Relaxed point defects in CuAsSe (Pbcn)

Each is one defect in a periodic cell, named by the atoms that it adds and removes. Nearby atoms may have rearranged, and its site needn't be the most stable one. Unless it was free, the lattice is the bulk crystal's, which may come from another functional.

One Se vacancy (As48Cu48Se47, charge -1, atomic moments summing to 0.6 μB), relaxed in HSE06:
143
Lattice="0 -13.5713 0 11.7849 -6.7857 0 0 0 19.2654" pbc="T T T"
Se 1.95 -12.281 0.25
Se 3.949 -8.89 0.23
Se 1.943 -5.53 0.184
Se 3.958 -15.688 0.255
As 5.702 -12.374 0.289
As 0.191 -9.003 0.315
As 5.718 -5.606 0.318
As 0.186 -2.216 0.331
Cu 7.886 -16.032 0.6
Cu 9.788 -12.634 0.597
Cu 7.884 -9.257 0.6
Cu 9.824 -5.833 0.604
Cu 1.941 -12.327 2.643
Cu 3.929 -8.918 2.632
Cu 1.949 -5.549 2.591
Cu 3.934 -15.72 2.653
As 11.607 -15.978 2.792
As 6.062 -12.573 2.78
As 11.601 -9.211 2.805
As 6.074 -5.804 2.798
Se 7.826 -16.054 3
Se 9.837 -12.666 2.994
Se 7.819 -9.276 2.998
Se 9.852 -5.877 3.001
Se 3.944 -13.434 3.444
Se 1.938 -10.041 3.447
Se 3.936 -6.641 3.446
As 0.161 -6.846 3.533
Se 1.936 -3.282 3.451
As 0.16 -13.651 3.56
As 5.709 -10.243 3.564
As 5.724 -3.471 3.559
Cu 9.821 -17.173 3.817
Cu 7.839 -13.784 3.811
Cu 9.809 -10.398 3.815
Cu 7.859 -7.007 3.806
Cu 3.931 -13.796 5.822
Cu 1.955 -10.389 5.834
Cu 3.914 -6.971 5.83
Cu 1.959 -3.636 5.844
As 6.063 -17.028 6.086
As 11.613 -13.634 6.068
As 6.036 -10.229 6.102
As 11.619 -6.851 6.087
Se 9.839 -16.786 6.194
Se 7.795 -13.398 6.197
Se 9.827 -10.026 6.19
Se 7.834 -6.643 6.187
Se 1.948 -12.666 6.61
Se 3.938 -9.246 6.648
Se 3.958 -2.491 6.631
Se 1.927 -5.893 6.7
As 0.194 -9.155 6.836
As 5.716 -5.795 6.842
As 0.178 -2.404 6.846
As 5.672 -12.557 6.871
Cu 9.836 -19.075 6.982
Cu 7.837 -15.683 7.003
Cu 9.823 -12.312 6.99
Cu 7.837 -8.92 7.022
Cu 1.946 -12.541 9.007
Cu 3.859 -9.21 9.047
Cu 3.878 -2.433 9.032
Cu 1.987 -5.925 9.121
As 11.586 -15.794 9.308
As 11.597 -8.974 9.326
As 6.073 -5.572 9.326
Se 9.839 -18.998 9.371
Se 7.796 -15.634 9.399
As 6.001 -12.315 9.371
Se 9.806 -12.254 9.392
Se 7.855 -8.832 9.424
Se 3.936 -4.693 9.895
Se 1.939 -1.255 9.874
As 5.674 -14.725 9.984
Se 3.869 -11.433 9.991
As 0.191 -11.3 10.009
As 5.704 -7.969 9.976
As 0.17 -4.594 9.975
Se 1.91 -8.16 10.068
Cu 9.785 -14.517 10.225
Cu 7.89 -17.897 10.263
Cu 7.862 -11.097 10.255
Cu 9.824 -7.649 10.259
Cu 3.954 -4.675 12.3
Cu 1.982 -1.27 12.276
As 6.028 -14.486 12.449
As 11.594 -11.195 12.442
Cu 3.21 -11.158 12.521
Cu 2.04 -8.656 12.508
As 6.053 -7.759 12.457
Se 9.854 -14.521 12.623
Se 7.941 -17.782 12.656
Se 7.763 -11.045 12.654
Se 9.978 -7.53 12.652
As 0.668 -10.877 12.763
Se 3.902 -13.6 13.084
Se 3.876 -7.023 13.056
Se 1.944 -3.538 13.071
As 5.782 -16.887 13.169
As 5.607 -10.093 13.176
As 0.181 -6.794 13.176
As 0.347 -13.395 13.298
Cu 10.246 -16.765 13.436
Cu 7.88 -13.343 13.426
Cu 9.816 -9.855 13.391
Cu 7.89 -6.512 13.393
Cu 1.883 -10.011 14.795
Cu 3.875 -6.621 15.445
Cu 3.918 -13.323 15.478
Cu 1.975 -3.221 15.452
As 6.067 -16.907 15.694
As 11.597 -13.55 15.679
As 5.997 -10.125 15.673
As 11.674 -6.775 15.729
Se 9.887 -17.178 15.781
Se 7.854 -13.756 15.805
Se 9.835 -10.331 15.775
Se 7.837 -6.962 15.781
Se 3.825 -11.007 16.16
Se 1.885 -7.843 16.15
Se 3.967 -4.346 16.245
Se 1.982 -14.538 16.301
As 5.706 -14.564 16.445
As 0.258 -11.192 16.376
As 5.7 -7.785 16.443
As 0.166 -4.407 16.427
Cu 7.816 -11.45 16.549
Cu 9.836 -14.907 16.605
Cu 9.833 -8.056 16.622
Cu 7.863 -4.683 16.597
Cu 3.873 -11.13 18.598
Cu 1.997 -7.789 18.578
Cu 3.91 -4.355 18.643
Cu 2.005 -14.537 18.68
As 11.628 -18.166 18.88
As 6.081 -14.767 18.921
As 11.6 -11.392 18.906
As 6.085 -7.99 18.916
Se 9.849 -14.89 19.004
Se 7.843 -11.491 18.967
Se 9.847 -8.099 19.021
Se 7.853 -4.709 19.002

One Se vacancy (As48Cu48Se47, charge -2), loosely relaxed in HSE06:
143
Lattice="0 -13.5713 0 11.7849 -6.7857 0 0 0 19.2654" pbc="T T T"
Se 3.951 -8.886 0.235
Se 1.945 -5.522 0.174
Se 3.966 -15.685 0.262
As 5.701 -12.378 0.289
Se 1.942 -12.268 0.256
As 0.191 -9.013 0.322
As 5.71 -5.605 0.313
As 0.189 -2.222 0.324
Cu 7.89 -16.036 0.593
Cu 9.782 -12.626 0.579
Cu 7.879 -9.264 0.59
Cu 9.818 -5.825 0.619
Cu 1.939 -12.332 2.646
Cu 3.925 -8.93 2.637
Cu 1.947 -5.553 2.583
Cu 3.93 -15.726 2.662
As 11.601 -15.969 2.791
As 6.064 -12.578 2.786
As 11.6 -9.218 2.794
As 6.065 -5.805 2.795
Se 7.82 -16.056 2.991
Se 9.825 -12.665 2.974
Se 7.818 -9.3 2.987
Se 9.846 -5.892 3.012
Se 3.943 -13.438 3.447
Se 1.93 -10.043 3.449
Se 3.928 -6.649 3.444
As 0.155 -6.839 3.511
Se 1.932 -3.289 3.459
As 0.162 -0.094 3.543
As 5.707 -10.253 3.572
As 5.724 -3.474 3.563
Cu 9.819 -17.176 3.804
Cu 7.841 -13.792 3.818
Cu 9.814 -10.407 3.819
Cu 7.839 -7.035 3.779
Cu 3.924 -13.808 5.829
Cu 1.933 -10.39 5.846
Cu 3.884 -6.978 5.834
Cu 1.951 -3.646 5.86
As 11.606 -13.639 6.046
As 6.057 -17.04 6.091
As 6.022 -10.236 6.113
As 11.627 -6.854 6.066
Se 9.832 -16.756 6.168
Se 7.794 -13.402 6.206
Se 9.825 -10.03 6.195
Se 7.782 -6.678 6.15
Se 1.944 -12.676 6.613
Se 3.954 -2.497 6.646
Se 3.925 -9.251 6.664
Se 1.908 -5.899 6.726
Cu 9.809 -19.086 6.802
As 0.187 -9.131 6.835
As 5.687 -5.801 6.842
As 5.667 -12.567 6.875
As 0.17 -2.396 6.855
Cu 7.83 -15.689 7.016
Cu 9.829 -12.321 6.997
Cu 7.831 -8.935 7.035
Cu 1.826 -12.467 9.017
Cu 3.825 -9.231 9.069
Cu 3.849 -2.428 9.051
Se 9.756 -19.045 9.199
Cu 1.959 -5.968 9.17
As 11.533 -15.855 9.296
As 11.582 -8.965 9.337
As 6.053 -5.582 9.332
Se 7.786 -15.651 9.409
As 5.975 -12.318 9.374
Se 9.793 -12.246 9.402
Se 7.836 -8.845 9.434
Se 3.908 -4.704 9.891
Se 1.917 -1.224 9.871
As 5.667 -14.73 9.986
Se 3.824 -11.463 9.987
As 0.028 -11.321 10.037
As 5.683 -7.981 9.977
As 0.16 -4.588 9.984
Se 1.857 -8.203 10.08
Cu 9.78 -14.519 10.208
Cu 7.894 -17.938 10.253
Cu 7.837 -11.11 10.263
Cu 9.802 -7.616 10.25
Cu 3.965 -4.657 12.292
Cu 1.998 -1.253 12.273
As 6.043 -14.48 12.444
As 6.077 -7.75 12.449
Cu 3.257 -11.172 12.521
As 11.596 -11.177 12.451
Cu 2.091 -8.623 12.526
Se 7.969 -17.764 12.646
Se 9.881 -14.521 12.612
Se 10.031 -7.476 12.638
Se 7.786 -11.03 12.664
As 0.795 -10.869 12.92
Se 3.924 -13.592 13.093
Se 3.906 -6.998 13.062
Se 1.955 -3.523 13.069
As 5.807 -16.885 13.153
As 5.625 -10.085 13.172
As 0.203 -6.777 13.171
Cu 10.376 -16.726 13.45
As 0.409 -13.357 13.355
Cu 7.904 -13.34 13.415
Cu 9.833 -9.792 13.377
Cu 7.923 -6.494 13.371
Cu 1.867 -9.975 14.858
Cu 3.898 -6.614 15.448
Cu 3.928 -13.315 15.486
Cu 1.991 -3.218 15.451
As 6.086 -16.902 15.683
As 11.61 -13.548 15.672
As 6.009 -10.125 15.671
Se 9.924 -17.193 15.777
Se 7.874 -13.761 15.796
Se 9.854 -10.314 15.762
Se 7.849 -6.954 15.769
As 11.692 -6.788 15.751
Se 3.855 -11.009 16.189
Se 1.909 -7.822 16.167
Se 3.988 -4.34 16.241
Se 2.004 -14.544 16.321
As 5.722 -14.563 16.438
As 0.301 -11.205 16.396
As 5.717 -7.786 16.437
As 0.179 -4.405 16.42
Cu 7.838 -11.449 16.512
Cu 9.855 -14.923 16.599
Cu 9.833 -8.044 16.636
Cu 7.886 -4.674 16.591
Cu 3.876 -11.133 18.609
Cu 1.992 -7.793 18.59
Cu 3.909 -4.345 18.638
Cu 2.01 -14.527 18.699
As 11.604 -18.159 18.905
As 6.088 -14.767 18.917
Se 7.835 -11.492 18.94
As 11.6 -11.392 18.892
As 6.085 -7.985 18.914
Se 9.851 -14.894 18.999
Se 9.844 -8.098 19.034
Se 7.85 -4.714 18.998

One Se vacancy (As48Cu48Se47, charge -3, atomic moments summing to 0.6 μB), relaxed in HSE06:
143
Lattice="0 -13.5713 0 11.7849 -6.7857 0 0 0 19.2654" pbc="T T T"
Se 3.946 -15.664 0.244
Se 3.954 -8.885 0.24
Se 1.949 -5.507 0.208
As 5.703 -12.38 0.294
Se 1.916 -12.254 0.265
As 0.182 -9.034 0.334
As 5.713 -5.595 0.31
As 0.187 -2.205 0.304
Cu 7.891 -16.034 0.599
Cu 9.799 -12.621 0.594
Cu 7.902 -9.238 0.589
Cu 9.858 -5.812 0.624
Cu 3.925 -15.722 2.644
Cu 1.928 -12.327 2.648
Cu 3.914 -8.925 2.639
Cu 1.925 -5.555 2.611
As 11.589 -15.962 2.795
As 6.058 -12.584 2.785
As 11.596 -9.206 2.78
As 6.065 -5.804 2.792
Se 7.819 -16.056 2.999
Se 9.833 -12.661 2.993
Se 7.814 -9.291 2.988
Se 9.84 -5.896 3.019
Se 3.933 -13.436 3.446
Se 3.926 -6.642 3.448
Se 1.919 -10.036 3.458
Se 1.926 -3.275 3.453
As 5.699 -10.256 3.554
As 0.147 -6.858 3.553
As 5.716 -3.473 3.558
As 0.155 -0.089 3.553
Cu 9.819 -17.177 3.809
Cu 7.841 -13.784 3.816
Cu 9.814 -10.394 3.813
Cu 7.838 -7.029 3.793
Cu 3.912 -13.789 5.825
Cu 1.927 -10.386 5.845
Cu 3.888 -6.983 5.835
Cu 1.942 -3.635 5.848
As 6.047 -17.035 6.089
As 11.603 -13.646 6.096
As 6.023 -10.243 6.09
As 11.615 -6.858 6.081
Se 9.83 -16.775 6.179
Se 7.791 -13.408 6.203
Se 9.817 -10.029 6.186
Se 7.793 -6.646 6.163
Se 1.934 -12.668 6.621
Se 3.944 -2.489 6.631
Se 3.928 -9.259 6.651
Se 1.913 -5.89 6.711
As 5.685 -5.797 6.848
Cu 9.821 -19.087 6.899
As 5.662 -12.569 6.874
As 0.181 -9.153 6.868
As 0.165 -2.404 6.86
Cu 7.828 -15.698 7.017
Cu 9.817 -12.315 7.002
Cu 7.817 -8.921 7.002
Cu 1.829 -12.467 9.024
Cu 3.849 -2.422 9.036
Cu 3.814 -9.249 9.055
Cu 1.957 -5.937 9.143
Se 9.804 -19.05 9.284
As 11.552 -15.856 9.34
As 11.569 -8.967 9.335
As 6.045 -5.585 9.334
Se 7.786 -15.662 9.41
As 5.978 -12.329 9.375
Se 9.79 -12.248 9.4
Se 7.794 -8.867 9.391
Se 1.911 -1.237 9.849
Se 3.909 -4.688 9.888
As 5.665 -14.743 9.99
Se 3.836 -11.467 10
As 5.661 -7.985 9.973
As 0.155 -4.589 9.991
As 0.089 -11.321 10.132
Se 1.878 -8.166 10.05
Cu 9.781 -14.523 10.208
Cu 9.751 -7.664 10.246
Cu 7.898 -17.955 10.258
Cu 7.835 -11.111 10.256
Cu 3.957 -4.641 12.297
Cu 1.908 -1.194 12.276
As 6.032 -14.508 12.451
As 11.608 -11.213 12.465
Cu 2.097 -8.592 12.519
As 6.036 -7.777 12.453
Se 9.88 -14.502 12.608
Cu 3.273 -11.058 12.556
Se 7.731 -11.098 12.649
Se 9.869 -7.713 12.614
Se 7.981 -17.803 12.652
As 0.868 -10.706 13.027
Se 3.9 -13.607 13.06
As 0.224 -13.32 13.149
Se 3.886 -6.971 13.055
Se 1.948 -3.494 13.052
As 5.817 -16.915 13.158
As 5.589 -10.117 13.186
As 0.231 -6.812 13.167
Cu 7.891 -6.55 13.335
Cu 10.313 -16.712 13.433
Cu 7.891 -13.383 13.439
Cu 9.79 -9.968 13.406
Cu 2.052 -9.914 14.919
Cu 3.921 -6.614 15.445
Cu 2.003 -3.218 15.439
Cu 3.931 -13.345 15.454
As 11.718 -6.758 15.566
As 6.114 -16.911 15.692
As 11.633 -13.562 15.675
As 6.042 -10.131 15.679
Se 9.983 -17.189 15.76
Se 7.896 -13.768 15.82
Se 9.862 -10.309 15.804
Se 7.86 -6.941 15.759
Se 3.902 -11.04 16.216
Se 1.939 -7.781 16.23
Se 4.009 -4.341 16.246
Se 1.99 -14.54 16.279
As 0.399 -11.211 16.26
As 5.732 -14.567 16.431
As 5.738 -7.786 16.437
As 0.193 -4.415 16.415
Cu 7.856 -11.463 16.545
Cu 9.885 -14.938 16.609
Cu 9.9 -7.984 16.566
Cu 7.942 -4.669 16.599
Cu 3.865 -11.141 18.628
Cu 1.978 -7.785 18.635
Cu 3.906 -4.336 18.643
Cu 1.989 -14.491 18.656
As 11.594 -18.128 18.866
As 6.085 -14.77 18.916
As 11.611 -11.386 18.891
As 6.089 -7.979 18.919
Se 9.853 -14.885 19.012
Se 7.843 -11.485 18.971
Se 9.854 -8.077 18.993
Se 7.865 -4.718 19.013

One Se vacancy (As48Cu48Se47, charge -4), relaxed in HSE06:
143
Lattice="0 -13.5713 0 11.7849 -6.7857 0 0 0 19.2654" pbc="T T T"
Se 3.93 -15.633 0.225
Se 3.973 -8.874 0.233
Se 1.967 -5.461 0.248
As 5.714 -12.377 0.299
Se 1.921 -12.226 0.266
As 5.747 -5.572 0.288
As 0.196 -2.177 0.287
As 0.189 -9.043 0.381
Cu 7.897 -16.028 0.576
Cu 9.827 -12.624 0.593
Cu 7.928 -9.198 0.569
Cu 9.948 -5.734 0.633
Cu 3.921 -15.747 2.628
Cu 1.927 -12.359 2.643
Cu 3.911 -8.946 2.629
Cu 1.923 -5.563 2.645
As 11.586 -15.962 2.832
As 6.056 -12.602 2.789
As 11.592 -9.207 2.769
As 6.07 -5.813 2.78
Se 7.823 -16.07 2.994
Se 9.843 -12.686 3.009
Se 7.805 -9.299 2.982
Se 9.834 -5.912 3.034
Se 3.933 -6.658 3.446
Se 3.933 -13.462 3.454
As 5.694 -10.274 3.545
Se 1.92 -10.057 3.46
As 5.72 -3.488 3.547
Se 1.917 -3.274 3.47
As 0.157 -6.867 3.607
As 0.149 -0.098 3.566
Cu 9.818 -17.196 3.824
Cu 7.84 -13.805 3.819
Cu 9.809 -10.407 3.794
Cu 7.837 -7.04 3.8
Cu 3.895 -13.803 5.836
Cu 1.919 -10.407 5.847
Cu 3.885 -6.984 5.836
Cu 1.934 -3.67 5.863
As 11.599 -13.659 6.128
As 6.008 -10.263 6.082
As 11.605 -6.882 6.098
As 6.038 -3.477 6.081
Se 9.828 -16.824 6.214
Se 7.777 -13.429 6.214
Se 9.807 -10.042 6.169
Se 7.796 -6.651 6.175
Se 3.917 -9.27 6.645
Se 3.935 -2.507 6.631
Se 1.915 -12.68 6.655
Se 1.911 -5.919 6.765
As 5.649 -12.582 6.881
As 0.175 -9.181 6.887
As 5.682 -5.808 6.853
As 0.155 -2.43 6.862
Cu 9.822 -19.131 6.99
Cu 7.821 -15.727 7.015
Cu 9.801 -12.326 6.994
Cu 7.798 -8.942 6.97
Cu 3.791 -9.262 9.047
Cu 3.836 -2.434 9.036
Cu 1.769 -12.467 9.069
Cu 1.953 -5.945 9.239
As 11.552 -8.988 9.335
As 6.032 -5.594 9.34
Se 9.806 -19.085 9.362
As 11.535 -15.878 9.351
Se 7.776 -15.67 9.408
As 5.951 -12.344 9.388
Se 9.777 -12.234 9.391
Se 7.742 -8.9 9.354
Se 1.892 -1.256 9.832
Se 3.906 -4.687 9.924
As 5.65 -14.762 9.996
Se 3.812 -11.469 10.016
As 5.626 -7.994 9.965
As 0.141 -4.597 10.014
Se 1.863 -8.204 10.085
Cu 9.773 -14.512 10.169
As 0.058 -11.32 10.243
Cu 9.7 -7.739 10.239
Cu 7.872 -17.964 10.262
Cu 7.815 -11.119 10.258
Cu 3.905 -4.643 12.349
Cu 1.73 -1.109 12.268
As 6.012 -7.781 12.443
As 5.97 -14.551 12.463
As 11.601 -11.232 12.49
Se 7.95 -17.787 12.647
Se 9.887 -14.475 12.57
Se 7.673 -11.198 12.636
Cu 3.384 -11.108 12.565
Cu 2.047 -8.625 12.565
Se 9.703 -7.952 12.594
As 11.685 -20.106 12.944
Se 3.831 -13.645 13.041
Se 1.916 -3.443 13.03
Se 3.857 -6.981 13.05
As 5.604 -10.134 13.205
As 0.245 -6.806 13.168
Cu 7.868 -6.541 13.242
As 5.785 -3.377 13.165
Cu 10.524 -16.638 13.299
As 1.059 -10.704 13.275
Cu 7.843 -13.485 13.45
Cu 9.719 -10.163 13.439
Cu 2.333 -9.595 15.005
Cu 3.92 -13.338 15.435
As 11.68 -6.728 15.368
Cu 3.963 -6.573 15.436
Cu 2.024 -3.18 15.427
Se 10.074 -17.144 15.626
As 6.14 -16.878 15.691
As 11.639 -13.52 15.682
As 6.104 -10.113 15.692
Se 7.867 -6.884 15.713
Se 7.924 -13.752 15.839
Se 9.877 -10.256 15.839
As 0.551 -11.192 15.879
Se 1.943 -14.499 16.224
Se 3.968 -11.026 16.234
Se 4.036 -4.308 16.247
Se 1.971 -7.628 16.336
As 5.743 -14.536 16.42
As 5.77 -7.76 16.421
As 0.21 -4.38 16.414
Cu 9.921 -7.888 16.525
Cu 8.04 -18.18 16.564
Cu 9.932 -14.955 16.613
Cu 7.906 -11.445 16.604
Cu 1.97 -14.435 18.616
Cu 3.882 -11.135 18.639
Cu 3.923 -4.317 18.645
Cu 1.972 -7.756 18.73
As 11.623 -18.062 18.799
As 6.082 -14.764 18.906
As 11.627 -11.364 18.894
As 6.106 -7.953 18.906
Se 9.872 -14.883 19.014
Se 7.864 -11.474 19.012
Se 9.873 -8.026 18.98
Se 7.916 -4.713 18.994

One Cu vacancy (As48Cu47Se48, charge -1), relaxed in r2SCAN:
143
Lattice="0 -13.5713 0 11.7849 -6.7857 0 0 0 19.2654" pbc="T T T"
Se 3.908 -15.671 0.298
As 5.691 -12.363 0.338
Se 1.943 -12.271 0.343
As 0.186 -8.961 0.309
Se 3.9 -8.897 0.312
As 5.687 -5.581 0.334
Se 1.954 -5.51 0.291
As 0.192 -2.173 0.335
Cu 7.884 -15.994 0.56
Cu 9.779 -12.593 0.577
Cu 7.883 -9.207 0.564
Cu 9.781 -5.809 0.578
Cu 3.907 -15.658 2.698
Cu 3.839 -8.946 2.715
Cu 1.949 -5.529 2.692
As 11.587 -15.933 2.804
As 6.058 -12.533 2.84
Cu 1.936 -12.203 2.76
As 11.59 -9.139 2.833
As 6.058 -5.751 2.832
Se 7.851 -15.976 2.949
Se 9.811 -12.575 2.959
Se 7.84 -9.184 2.952
Se 9.824 -5.801 2.962
Se 3.894 -13.401 3.513
As 5.696 -10.169 3.547
Se 3.909 -6.655 3.5
As 5.703 -3.38 3.538
Se 1.951 -3.254 3.482
As 0.169 -13.557 3.573
Se 1.87 -9.967 3.619
As 0.148 -6.781 3.551
Cu 9.798 -17.107 3.763
Cu 7.852 -13.723 3.753
Cu 9.796 -10.313 3.767
Cu 7.856 -6.932 3.757
Cu 3.839 -13.674 5.931
Cu 3.916 -7.022 5.904
Cu 1.997 -3.56 5.874
As 6.065 -16.968 6.083
Se 9.876 -16.833 6.148
As 11.632 -13.637 6.101
Se 7.843 -13.456 6.146
As 6.059 -10.158 6.101
As 11.618 -6.804 6.126
Se 7.844 -6.649 6.145
Se 9.823 -10.07 6.156
Se 3.904 -9.296 6.622
Se 1.891 -12.507 6.652
Se 1.978 -5.817 6.668
Se 3.941 -2.394 6.676
As 5.702 -12.545 6.807
As 0.306 -9.221 6.764
As 5.689 -5.779 6.803
As 0.2 -2.391 6.808
Cu 9.808 -19.095 6.947
Cu 7.881 -15.725 6.946
Cu 9.832 -12.35 6.93
Cu 7.876 -8.913 6.951
Cu 2.01 -12.628 9.019
Cu 3.906 -9.215 8.991
Cu 2.01 -5.843 9.057
Cu 3.9 -2.426 9.057
As 11.621 -15.777 9.243
Se 9.823 -19.095 9.341
Se 7.869 -15.712 9.343
As 6.091 -12.367 9.298
Se 9.821 -12.302 9.332
As 11.603 -8.994 9.3
Se 7.857 -8.919 9.344
As 6.088 -5.589 9.298
As 5.712 -14.786 9.941
Se 3.939 -11.456 9.91
As 0.215 -11.388 9.93
Se 1.992 -8.077 9.92
As 5.694 -8.008 9.933
Se 3.934 -4.67 9.914
As 0.211 -4.611 9.944
Se 1.98 -1.276 9.922
Cu 9.821 -14.557 10.141
Cu 7.896 -17.953 10.202
Cu 7.899 -11.161 10.2
Cu 9.798 -7.768 10.175
Cu 3.944 -11.445 12.303
Cu 1.983 -8.056 12.316
Cu 3.943 -4.657 12.307
Cu 1.981 -1.268 12.316
As 11.607 -17.99 12.427
As 6.093 -14.601 12.44
As 11.607 -11.212 12.44
As 6.087 -7.816 12.436
Se 9.829 -14.561 12.544
Se 7.859 -17.954 12.589
Se 7.858 -11.165 12.587
Se 9.829 -7.773 12.57
Se 3.952 -13.71 13.118
Se 1.979 -10.324 13.114
Se 3.95 -6.922 13.12
Se 1.979 -3.534 13.116
As 0.182 -13.563 13.157
As 5.73 -10.181 13.175
As 0.18 -6.788 13.155
As 5.732 -3.395 13.177
Cu 9.823 -16.809 13.376
Cu 7.886 -13.433 13.383
Cu 9.821 -10.026 13.382
Cu 7.876 -6.648 13.394
Cu 3.917 -13.413 15.509
Cu 1.983 -10.028 15.498
Cu 3.923 -6.618 15.511
Cu 1.98 -3.231 15.503
As 6.068 -16.956 15.733
As 11.618 -13.566 15.712
As 6.063 -10.171 15.734
As 11.616 -6.777 15.712
Se 9.833 -17.092 15.771
Se 7.864 -13.706 15.775
Se 9.837 -10.311 15.774
Se 7.864 -6.926 15.783
Se 1.955 -14.542 16.323
Se 3.925 -11.163 16.335
Se 1.961 -7.762 16.301
Se 3.926 -4.368 16.332
As 5.705 -14.595 16.449
As 0.191 -11.197 16.443
As 5.701 -7.811 16.455
As 0.193 -4.411 16.451
Cu 9.828 -14.825 16.582
Cu 7.865 -11.441 16.577
Cu 9.832 -8.045 16.586
Cu 7.867 -4.657 16.578
Cu 1.988 -14.503 18.714
Cu 3.882 -11.137 18.733
Cu 1.993 -7.75 18.687
Cu 3.887 -4.344 18.729
As 11.58 -18.161 18.942
As 6.081 -14.764 18.95
Se 9.814 -14.832 18.975
Se 7.856 -11.442 18.972
As 11.584 -11.377 18.951
Se 9.82 -8.052 18.98
As 6.073 -7.988 18.958
Se 7.858 -4.663 18.976

One Cu vacancy (As48Cu47Se48, charge -1), relaxed in HSE06:
143
Lattice="0 -13.5713 0 11.7849 -6.7857 0 0 0 19.2654" pbc="T T T"
Se 1.943 -5.478 0.248
Se 3.929 -15.644 0.256
As 5.697 -12.368 0.339
Se 1.928 -12.239 0.315
As 0.18 -8.973 0.32
Se 3.92 -8.874 0.275
As 5.699 -5.585 0.333
As 0.182 -2.185 0.339
Cu 7.875 -16.017 0.608
Cu 9.791 -12.617 0.619
Cu 7.873 -9.229 0.606
Cu 9.793 -5.831 0.621
Cu 3.925 -15.659 2.661
Cu 1.935 -12.174 2.742
Cu 3.848 -8.956 2.686
Cu 1.941 -5.533 2.651
As 11.601 -15.966 2.794
As 6.056 -12.559 2.819
As 11.602 -9.164 2.815
As 6.055 -5.783 2.809
Se 7.821 -16.04 3.002
Se 9.839 -12.632 3.012
Se 7.817 -9.245 2.997
Se 9.857 -5.866 3.014
Se 1.936 -3.243 3.444
Se 3.92 -13.386 3.468
Se 3.935 -6.644 3.461
As 0.177 -13.611 3.584
As 5.714 -10.222 3.566
As 0.145 -6.845 3.559
As 5.713 -3.441 3.553
Se 1.864 -9.943 3.653
Cu 9.811 -17.158 3.806
Cu 7.847 -13.769 3.799
Cu 9.809 -10.357 3.814
Cu 7.851 -6.978 3.801
Cu 3.924 -7.087 5.849
Cu 1.984 -3.614 5.828
Cu 3.84 -13.704 5.878
As 6.053 -17.025 6.072
As 11.643 -13.697 6.081
As 6.048 -10.214 6.094
As 11.63 -6.854 6.111
Se 9.909 -16.822 6.181
Se 7.835 -13.45 6.185
Se 9.843 -10.058 6.198
Se 7.829 -6.63 6.182
Se 1.863 -12.518 6.587
Se 3.899 -9.373 6.578
Se 1.952 -5.887 6.612
Se 3.962 -2.444 6.613
As 5.718 -12.573 6.815
As 0.321 -9.265 6.773
As 5.693 -5.809 6.813
As 0.192 -2.416 6.822
Cu 9.829 -19.094 6.989
Cu 7.876 -15.735 6.984
Cu 9.853 -12.354 6.974
Cu 7.863 -8.912 6.989
Cu 1.995 -12.648 8.971
Cu 3.911 -9.24 8.968
Cu 1.999 -5.87 9.009
Cu 3.909 -2.451 9.008
As 11.62 -15.784 9.236
As 6.079 -12.382 9.289
As 11.613 -9.003 9.293
As 6.075 -5.602 9.286
Se 9.844 -19.063 9.388
Se 7.853 -15.677 9.384
Se 9.838 -12.28 9.382
Se 7.845 -8.884 9.385
As 5.722 -14.779 9.948
Se 3.951 -11.492 9.869
As 0.2 -11.372 9.936
Se 1.962 -8.11 9.876
As 5.709 -7.997 9.945
Se 3.951 -4.702 9.871
As 0.196 -4.604 9.945
Se 1.958 -1.308 9.875
Cu 7.884 -17.929 10.243
Cu 9.829 -14.538 10.216
Cu 7.886 -11.138 10.242
Cu 9.812 -7.742 10.233
Cu 3.953 -11.446 12.259
Cu 1.962 -8.061 12.27
Cu 3.952 -4.659 12.266
Cu 1.959 -1.273 12.271
As 11.611 -17.96 12.41
As 6.08 -14.57 12.424
As 11.613 -11.184 12.418
As 6.076 -7.786 12.421
Se 7.83 -17.892 12.64
Se 9.859 -14.495 12.621
Se 7.828 -11.101 12.64
Se 9.858 -7.71 12.632
Se 3.959 -13.727 13.08
Se 1.957 -10.341 13.078
Se 3.958 -6.94 13.079
Se 1.956 -3.552 13.081
As 0.175 -13.506 13.173
As 5.73 -10.123 13.188
As 0.177 -6.731 13.174
As 5.735 -3.337 13.187
Cu 9.83 -16.763 13.427
Cu 7.87 -13.382 13.431
Cu 9.83 -9.981 13.428
Cu 7.864 -6.599 13.439
Cu 3.928 -13.365 15.461
Cu 1.97 -9.978 15.452
Cu 3.932 -6.571 15.459
Cu 1.968 -3.182 15.457
As 6.064 -16.9 15.712
As 11.624 -13.508 15.698
As 6.059 -10.115 15.715
As 11.62 -6.719 15.696
Se 9.847 -17.11 15.812
Se 7.841 -13.72 15.81
Se 9.847 -10.325 15.812
Se 7.838 -6.942 15.818
Se 1.936 -7.7 16.248
Se 1.929 -14.478 16.269
Se 3.956 -11.096 16.269
Se 3.958 -4.304 16.263
As 5.712 -14.566 16.468
As 0.183 -11.17 16.462
As 5.705 -7.782 16.473
As 0.182 -4.383 16.465
Cu 9.839 -14.825 16.619
Cu 7.847 -11.444 16.62
Cu 9.841 -8.043 16.625
Cu 7.85 -4.661 16.619
Cu 1.986 -7.728 18.645
Cu 1.98 -14.476 18.669
Cu 3.885 -11.117 18.67
Cu 3.899 -4.32 18.662
As 11.595 -18.147 18.937
As 6.069 -14.754 18.947
As 11.599 -11.367 18.941
Se 9.834 -14.865 19.011
Se 7.835 -11.476 19.017
Se 9.838 -8.081 19.018
As 6.057 -7.977 18.954
Se 7.838 -4.695 19.017
